Relaxed structures from a DFT study of gaseous PCl5; name: phosphorus pentachloride

They can include metastable forms and fragments. An ion may have rearranged or come apart. Learned potentials proposed many of the starting structures.

The neutral form of PCl5 (5 Cl and 1 P atoms, singlet), relaxed in ωB97X-D3(BJ):
6
pbc="F F F"
P 0 0 -0.001
Cl 1.324 1.651 -0.078
Cl 1.158 -0.862 1.404
Cl -1.324 -1.651 0.079
Cl 0.341 -0.366 -1.951
Cl -1.499 1.228 0.546

The cation of PCl5 (5 Cl and 1 P atoms, charge +1, doublet), relaxed in ωB97X-D3(BJ):
6
pbc="F F F"
P 0.28 0.511 0.275
Cl 1.118 2.055 1.097
Cl 1.627 -0.522 -0.658
Cl -1.411 -2.581 -1.389
Cl -1.071 1.115 -0.975
Cl -0.543 -0.577 1.651

The anion of PCl5 (5 Cl and 1 P atoms, charge -1, doublet), relaxed in ωB97X-D3(BJ):
6
pbc="F F F"
P -0.114 0.089 -0.142
Cl 1.167 1.883 -0.344
Cl 1.039 -0.811 1.29
Cl -1.63 -1.521 -0.23
Cl 0.935 -0.83 -1.861
Cl -1.396 1.191 1.287
